Relaxed structures from a DFT study of Be on In's site at the In core of the 90° Shockley partial in InP (F-43m)

They can include metastable forms and reference structures, such as a clean host or a free molecule. Learned potentials proposed many of the starting structures, and made any amorphous part.

The defect in the dipole's cell (BeIn287P288, charge -1), relaxed in r2SCAN:
576
Lattice="20.4103 -20.5032 0.021 22.9027 20.5032 -0.0398 0 0 16.707" pbc="T T T"
P 11.418 -10.658 0.023
P 21.139 -7.259 0.003
P 28.306 -7.278 0.001
In 8.953 -6.351 0.018
In 23.55 -6.398 0
In 30.702 -6.44 0.022
P 30.782 -3.869 0.009
P 37.69 -3.936 -0.001
P 8.864 -3.801 0.018
P 23.696 -3.835 -0.004
In 3.968 -2.964 0.007
In 18.93 -2.979 -0.003
P 19.36 -0.446 -0.008
In 1.114 0.433 0.003
In 8.233 0.532 0.04
P 36.88 2.941 -0.006
P 22.064 2.995 -0.012
In 17.355 3.906 -0.01
In 24.48 3.868 -0.014
P 17.439 6.449 0.002
P 24.598 6.424 -0.007
P 31.884 6.367 0.039
In 19.826 7.285 -0.006
In 27.017 7.273 0
In 34.308 7.262 -0.006
P 12.626 9.735 -0.017
P 19.841 9.837 0.002
P 27.054 9.834 -0.006
In 15.013 10.594 0.029
In 22.235 10.698 -0.01
In 29.473 10.697 0.008
P 22.185 13.256 -0.015
P 29.442 13.258 -0.014
In 17.38 14.015 -0.004
In 24.59 14.114 -0.021
In 19.635 17.493 -0.031
P 3.536 -0.431 0.067
In 31.866 3.787 0.113
P 14.997 13.153 0.086
In 14.511 0.613 0.206
In 33.183 -3.091 0.287
P 33.931 -0.617 0.901
In 11.993 0.717 1.437
P 36.004 -0.628 1.743
P 11.291 3.173 1.754
P 12.758 -3.706 1.938
In 12.675 -6.281 2.035
P 30.051 -0.497 2.006
In 25.385 0.447 1.991
In 40.849 0.453 2.039
P 4.451 2.992 2.049
In 6.845 3.884 1.96
In 13.691 3.942 1.996
In 9.111 7.201 1.954
In 23.227 17.518 2.049
P 22.841 20.063 2.047
P 17.631 -17.501 2.089
In 20.048 -16.644 2.093
P 19.917 -14.09 2.093
P 27.098 -14.068 2.06
In 15.033 -13.257 2.099
In 22.329 -13.241 2.088
P 15.037 -10.678 2.095
P 22.289 -10.682 2.087
P 29.459 -10.738 2.057
In 31.853 -9.92 2.078
In 17.467 -9.817 2.096
In 24.692 -9.825 2.085
In 10.217 -9.749 2.117
P 31.843 -7.375 2.089
P 17.519 -7.25 2.101
P 24.722 -7.266 2.086
P 10.234 -7.165 2.104
In 19.946 -6.399 2.093
In 27.125 -6.432 2.084
P 27.229 -3.869 2.075
P 5.232 -3.798 2.105
P 20.1 -3.838 2.098
In 36.513 -3.143 2.101
In 22.524 -2.964 2.08
In 29.623 -3.042 2.093
In 7.656 -2.876 2.127
In 15.282 -2.914 2.06
P 15.891 -0.43 2.115
P 22.945 -0.422 2.058
In 4.801 0.444 2.125
In 18.263 0.431 2.104
P 18.492 2.988 2.078
P 25.705 2.996 2.062
In 35.546 3.728 2.081
In 28.159 3.829 2.073
In 20.883 3.856 2.083
P 35.509 6.326 2.07
P 21.002 6.414 2.084
P 28.243 6.398 2.082
P 13.83 6.478 2.069
In 30.676 7.249 2.132
In 16.227 7.258 2.086
In 23.401 7.284 2.084
P 16.24 9.807 2.112
P 23.438 9.845 2.082
P 30.707 9.83 2.097
In 18.628 10.661 2.091
In 25.848 10.708 2.082
P 18.584 13.216 2.093
P 25.817 13.269 2.072
In 20.969 14.089 2.075
In 28.233 14.146 2.077
P 20.838 16.646 2.058
In 34.222 -6.551 2.219
P 7.258 -0.34 2.231
P 33.034 2.888 2.251
P 34.166 -4.007 2.407
In 32.353 0.418 2.65
P 12.287 -0.362 3.822
In 28.83 0.43 4.038
In 37.087 0.431 3.992
In 10.293 3.914 3.994
In 28.268 -9.906 4.147
In 11.64 -2.833 4.079
P 26.446 -0.439 4.13
P 39.565 -0.433 4.057
In 1.143 0.441 4.148
P 14.868 2.99 4.081
P 36.852 2.976 4.15
P 7.884 3.115 4.127
In 17.264 3.832 4.143
In 39.295 3.845 4.13
P 10.254 6.467 4.103
P 24.441 16.656 4.142
In 19.638 17.53 4.134
P 21.255 -17.509 4.173
In 23.669 -16.659 4.161
P 16.278 -14.097 4.181
P 23.518 -14.105 4.174
In 25.92 -13.26 4.157
In 18.703 -13.242 4.179
P 11.422 -10.67 4.197
P 18.679 -10.682 4.179
P 25.86 -10.704 4.169
In 13.837 -9.755 4.175
In 21.096 -9.829 4.176
P 28.254 -7.354 4.166
P 21.142 -7.269 4.176
P 13.862 -7.172 4.156
In 30.662 -6.603 4.183
In 16.314 -6.354 4.185
In 23.548 -6.402 4.171
In 9.033 -6.213 4.192
P 30.643 -4.075 4.164
P 37.704 -3.902 4.204
P 16.433 -3.792 4.192
P 23.688 -3.844 4.167
P 9.065 -3.608 4.194
In 3.945 -2.977 4.182
In 18.899 -2.957 4.179
In 26.093 -2.988 4.161
P 3.547 -0.436 4.169
P 19.354 -0.425 4.234
In 14.688 0.42 4.183
In 21.784 0.44 4.177
P 22.078 2.992 4.165
P 29.355 2.951 4.184
In 24.496 3.859 4.155
P 17.398 6.392 4.174
P 24.615 6.423 4.165
P 31.88 6.359 4.244
In 19.791 7.248 4.17
In 34.311 7.247 4.165
In 12.644 7.277 4.157
In 27.033 7.287 4.167
P 12.638 9.823 4.17
P 19.825 9.807 4.174
P 27.081 9.857 4.165
In 15.044 10.608 4.208
In 22.219 10.68 4.17
In 29.503 10.746 4.175
P 22.175 13.239 4.163
P 29.512 13.326 4.159
In 17.391 14.043 4.188
In 24.577 14.101 4.157
In 31.849 3.779 4.333
P 15.026 13.152 4.263
In 8.355 0.601 4.383
In 32.928 -3.129 4.486
P 32.255 -0.636 5.127
In 10.838 0.606 5.662
P 30.175 -0.632 5.948
P 36.123 -0.498 6.138
In 40.825 0.439 6.147
P 11.407 3.063 6.135
In 29.585 -3.129 6.237
In 25.357 0.46 6.247
P 18.454 2.987 6.242
In 20.864 3.842 6.244
In 6.775 3.889 6.243
In 13.802 3.854 6.211
In 28.124 3.86 6.246
P 13.829 6.415 6.233
In 9.077 7.261 6.203
P 25.804 13.249 6.244
In 20.972 14.098 6.248
In 28.219 14.117 6.241
P 20.836 16.659 6.226
In 23.226 17.531 6.227
P 22.855 20.081 6.192
P 17.612 -17.51 6.259
In 20.038 -16.657 6.26
P 19.909 -14.1 6.268
P 27.086 -14.064 6.27
In 22.323 -13.252 6.263
In 15.076 -13.212 6.271
P 22.283 -10.692 6.265
P 29.453 -10.69 6.256
P 15.054 -10.645 6.261
In 31.854 -9.885 6.284
In 17.484 -9.806 6.266
In 24.685 -9.833 6.254
In 10.218 -9.749 6.282
P 24.71 -7.277 6.261
P 31.845 -7.34 6.298
P 10.232 -7.163 6.278
P 17.531 -7.247 6.26
In 27.117 -6.465 6.257
In 19.957 -6.398 6.263
In 12.67 -6.272 6.262
P 27.194 -3.905 6.258
P 5.204 -3.835 6.263
P 20.106 -3.842 6.257
P 12.736 -3.687 6.263
In 22.529 -2.973 6.258
In 36.507 -3.047 6.276
In 7.617 -2.906 6.265
In 15.244 -2.893 6.299
P 6.991 -0.424 6.321
P 22.951 -0.433 6.262
In 4.625 0.433 6.298
In 18.101 0.441 6.304
P 4.393 2.99 6.254
P 25.684 3.006 6.256
In 35.641 3.851 6.28
P 20.993 6.403 6.256
P 28.232 6.42 6.263
P 35.559 6.412 6.256
In 16.22 7.243 6.267
In 23.396 7.269 6.25
In 30.663 7.276 6.308
P 16.24 9.795 6.295
P 23.432 9.83 6.255
P 30.703 9.85 6.271
In 18.63 10.648 6.264
In 25.843 10.689 6.252
P 18.594 13.202 6.265
In 34.235 -6.533 6.366
P 15.639 -0.357 6.411
P 33.22 2.945 6.432
P 34.191 -3.986 6.485
In 33.843 0.467 6.821
P 10.578 -0.413 8.044
In 29.128 0.436 8.192
In 37.363 0.409 8.171
In 25.904 -13.202 8.343
P 25.876 -10.651 8.348
In 28.284 -9.83 8.343
P 13.89 -7.207 8.331
P 16.48 -3.827 8.346
P 23.698 -3.837 8.349
In 26.107 -2.969 8.342
In 11.274 -2.877 8.266
P 19.353 -0.44 8.343
P 26.644 -0.436 8.26
P 39.749 -0.447 8.281
In 21.757 0.446 8.328
P 36.885 2.944 8.347
P 7.932 2.989 8.322
P 22.051 2.997 8.342
P 29.391 2.979 8.311
P 14.98 3.114 8.333
In 10.296 3.894 8.272
In 17.355 3.901 8.347
In 24.472 3.867 8.34
In 39.305 3.859 8.325
P 10.253 6.443 8.298
P 24.595 6.423 8.347
In 12.655 7.244 8.323
In 19.824 7.283 8.348
In 34.308 7.265 8.348
P 12.647 9.79 8.337
P 27.053 9.833 8.348
In 22.235 10.697 8.344
P 22.185 13.256 8.338
P 29.443 13.258 8.34
In 17.391 14.027 8.349
In 24.589 14.113 8.333
P 24.457 16.669 8.316
In 19.641 17.499 8.323
P 21.225 -17.515 8.357
In 23.627 -16.655 8.36
P 16.285 -14.085 8.362
P 23.516 -14.095 8.356
In 18.71 -13.234 8.361
P 11.417 -10.654 8.377
P 18.68 -10.672 8.358
In 13.843 -9.778 8.354
In 21.099 -9.823 8.356
P 21.142 -7.26 8.356
P 28.306 -7.271 8.353
In 16.334 -6.38 8.351
In 23.553 -6.4 8.353
In 30.704 -6.436 8.375
In 8.954 -6.347 8.372
P 30.783 -3.866 8.362
P 37.695 -3.926 8.353
P 8.855 -3.795 8.372
In 3.968 -2.967 8.361
In 18.926 -2.975 8.351
P 3.536 -0.432 8.424
In 1.113 0.433 8.358
In 8.183 0.417 8.394
P 17.435 6.446 8.356
P 31.884 6.368 8.393
In 27.016 7.272 8.353
P 19.84 9.836 8.356
In 15.039 10.624 8.384
In 29.473 10.697 8.362
P 15.007 13.176 8.44
In 31.866 3.788 8.467
In 33.184 -3.088 8.641
In 14.524 0.601 8.555
P 33.932 -0.614 9.254
In 12.042 0.625 9.848
P 36.006 -0.625 10.096
P 12.748 -3.687 10.299
In 25.385 0.446 10.342
P 17.636 -17.499 10.446
P 19.92 -14.09 10.448
P 27.085 -14.054 10.418
In 22.332 -13.242 10.448
P 15.038 -10.676 10.446
P 22.292 -10.683 10.443
P 29.451 -10.685 10.43
In 31.859 -9.906 10.442
In 17.468 -9.816 10.447
In 24.695 -9.825 10.444
P 31.845 -7.363 10.445
P 24.724 -7.267 10.441
In 19.947 -6.399 10.444
In 27.129 -6.437 10.444
In 12.672 -6.267 10.391
P 27.231 -3.873 10.431
P 20.1 -3.837 10.448
In 22.524 -2.964 10.432
In 29.624 -3.043 10.448
In 15.278 -2.911 10.417
P 30.052 -0.498 10.36
P 22.944 -0.422 10.409
In 40.852 0.455 10.395
P 4.4 2.985 10.425
P 18.477 2.993 10.447
P 25.703 2.995 10.413
P 11.401 3.061 10.4
In 35.548 3.729 10.433
In 28.158 3.829 10.425
In 6.768 3.903 10.392
In 13.768 3.943 10.408
In 20.873 3.856 10.44
P 35.51 6.327 10.422
P 20.999 6.414 10.439
P 28.243 6.398 10.435
P 13.835 6.48 10.435
In 9.073 7.272 10.389
In 16.237 7.262 10.447
In 23.398 7.283 10.438
P 23.436 9.843 10.436
In 18.632 10.663 10.447
In 25.846 10.706 10.436
P 18.586 13.218 10.448
P 25.814 13.267 10.426
In 20.972 14.09 10.43
In 28.231 14.141 10.432
P 20.84 16.648 10.412
In 23.229 17.519 10.405
P 22.845 20.066 10.404
In 20.055 -16.644 10.455
In 15.035 -13.256 10.451
In 10.217 -9.744 10.471
P 10.232 -7.158 10.461
P 17.519 -7.249 10.452
P 5.226 -3.804 10.462
In 36.515 -3.139 10.456
In 7.65 -2.894 10.5
P 15.897 -0.426 10.475
In 4.794 0.441 10.49
In 18.269 0.435 10.463
In 30.676 7.25 10.486
P 16.244 9.81 10.468
P 30.708 9.832 10.451
In 34.225 -6.542 10.575
P 7.246 -0.36 10.62
P 33.035 2.889 10.604
P 34.167 -4.001 10.762
In 32.353 0.418 11.004
P 12.293 -0.361 12.253
In 37.086 0.431 12.347
P 39.565 -0.433 12.411
In 28.83 0.43 12.391
P 21.256 -17.509 12.543
P 16.279 -14.097 12.533
P 23.518 -14.105 12.536
In 25.919 -13.258 12.537
In 18.704 -13.242 12.533
P 11.422 -10.669 12.549
P 18.679 -10.681 12.531
P 25.86 -10.703 12.531
In 28.267 -9.905 12.542
In 13.837 -9.754 12.526
In 21.096 -9.829 12.53
P 28.254 -7.353 12.534
P 21.142 -7.268 12.527
P 13.862 -7.171 12.505
In 30.662 -6.603 12.543
In 16.314 -6.354 12.537
In 23.548 -6.402 12.525
P 30.642 -4.075 12.521
P 16.434 -3.792 12.545
P 23.688 -3.844 12.519
In 3.946 -2.975 12.543
In 18.9 -2.957 12.531
In 26.094 -2.989 12.515
In 11.638 -2.832 12.461
P 3.547 -0.435 12.536
P 26.446 -0.439 12.482
In 1.144 0.442 12.509
In 21.787 0.44 12.53
P 14.867 2.987 12.508
P 22.08 2.992 12.516
P 29.355 2.951 12.536
P 36.852 2.976 12.503
P 7.874 3.12 12.502
In 17.262 3.832 12.533
In 39.295 3.845 12.485
In 24.497 3.86 12.506
P 17.398 6.391 12.536
P 24.615 6.423 12.517
P 10.254 6.483 12.481
In 19.791 7.248 12.527
In 34.311 7.247 12.518
In 12.648 7.282 12.53
In 27.033 7.288 12.52
P 12.639 9.827 12.529
P 19.825 9.807 12.531
P 27.082 9.858 12.519
In 22.219 10.68 12.525
In 29.503 10.747 12.53
P 22.176 13.239 12.518
P 29.513 13.328 12.514
In 17.392 14.044 12.542
In 24.578 14.102 12.512
P 24.442 16.657 12.498
In 19.639 17.53 12.488
In 23.671 -16.659 12.559
In 9.033 -6.21 12.553
P 37.704 -3.901 12.558
P 9.065 -3.606 12.564
P 19.358 -0.426 12.59
In 14.706 0.415 12.555
In 10.275 3.938 12.56
P 31.88 6.359 12.597
In 15.045 10.61 12.565
P 15.026 13.153 12.617
In 8.39 0.609 12.748
In 31.849 3.779 12.686
In 32.927 -3.128 12.842
P 32.254 -0.636 13.481
In 10.86 0.706 14.074
P 30.174 -0.632 14.302
P 36.121 -0.5 14.491
In 40.821 0.437 14.502
P 22.85 20.079 14.548
P 17.607 -17.512 14.616
In 20.031 -16.657 14.622
P 19.907 -14.099 14.624
P 27.096 -14.072 14.631
In 22.322 -13.25 14.624
In 15.075 -13.214 14.622
P 22.28 -10.69 14.621
P 29.46 -10.735 14.63
P 15.054 -10.647 14.611
In 31.849 -9.896 14.649
In 10.219 -9.752 14.636
In 17.483 -9.807 14.618
In 24.683 -9.833 14.615
P 24.708 -7.276 14.616
P 10.234 -7.168 14.634
P 17.531 -7.248 14.611
In 27.114 -6.46 14.619
In 19.956 -6.399 14.615
In 12.675 -6.282 14.618
P 27.192 -3.902 14.615
P 5.215 -3.823 14.62
P 20.107 -3.843 14.609
P 12.746 -3.702 14.625
In 29.584 -3.128 14.592
In 36.505 -3.05 14.63
In 22.529 -2.973 14.611
In 7.626 -2.874 14.639
P 22.953 -0.433 14.616
In 25.358 0.462 14.599
P 4.443 2.997 14.632
P 18.473 2.982 14.607
P 25.686 3.007 14.606
In 13.697 3.84 14.611
In 20.877 3.843 14.6
In 28.125 3.86 14.598
In 35.639 3.85 14.633
P 13.823 6.404 14.596
P 20.998 6.405 14.611
P 28.233 6.421 14.616
P 35.558 6.411 14.608
In 9.111 7.199 14.644
In 16.208 7.237 14.626
In 23.399 7.271 14.604
P 23.435 9.833 14.609
P 30.703 9.849 14.625
In 18.625 10.645 14.62
In 25.846 10.693 14.606
P 18.592 13.199 14.62
P 25.809 13.254 14.598
In 20.97 14.096 14.603
In 28.224 14.127 14.596
P 20.834 16.657 14.58
In 23.224 17.529 14.582
P 31.843 -7.349 14.655
In 34.233 -6.539 14.722
In 15.25 -2.896 14.656
P 7.017 -0.388 14.702
In 4.644 0.439 14.658
In 18.108 0.437 14.664
In 6.849 3.877 14.679
In 30.663 7.276 14.661
P 16.235 9.79 14.65
P 34.19 -3.991 14.839
P 15.649 -0.362 14.78
P 33.219 2.944 14.785
P 11.272 3.154 14.768
In 33.842 0.466 15.176
P 10.577 -0.44 16.387
In 29.127 0.437 16.545
In 37.359 0.407 16.524
In 11.284 -2.885 16.622
P 39.744 -0.452 16.634
P 26.643 -0.432 16.614
Be 10.279 3.915 16.631
P 21.231 -17.515 16.711
In 23.637 -16.658 16.714
P 16.282 -14.085 16.716
P 23.519 -14.096 16.71
In 18.707 -13.233 16.714
In 25.912 -13.21 16.699
P 18.677 -10.672 16.712
P 25.877 -10.656 16.702
In 13.845 -9.787 16.707
In 21.095 -9.821 16.709
In 28.29 -9.84 16.699
P 13.895 -7.218 16.684
In 16.336 -6.386 16.705
P 16.486 -3.834 16.7
In 26.104 -2.963 16.696
In 21.762 0.446 16.683
P 29.39 2.98 16.665
P 8.226 3.11 16.675
P 14.988 3.119 16.678
In 39.298 3.859 16.679
P 10.255 6.149 16.65
In 12.572 7.171 16.673
P 24.458 16.669 16.669
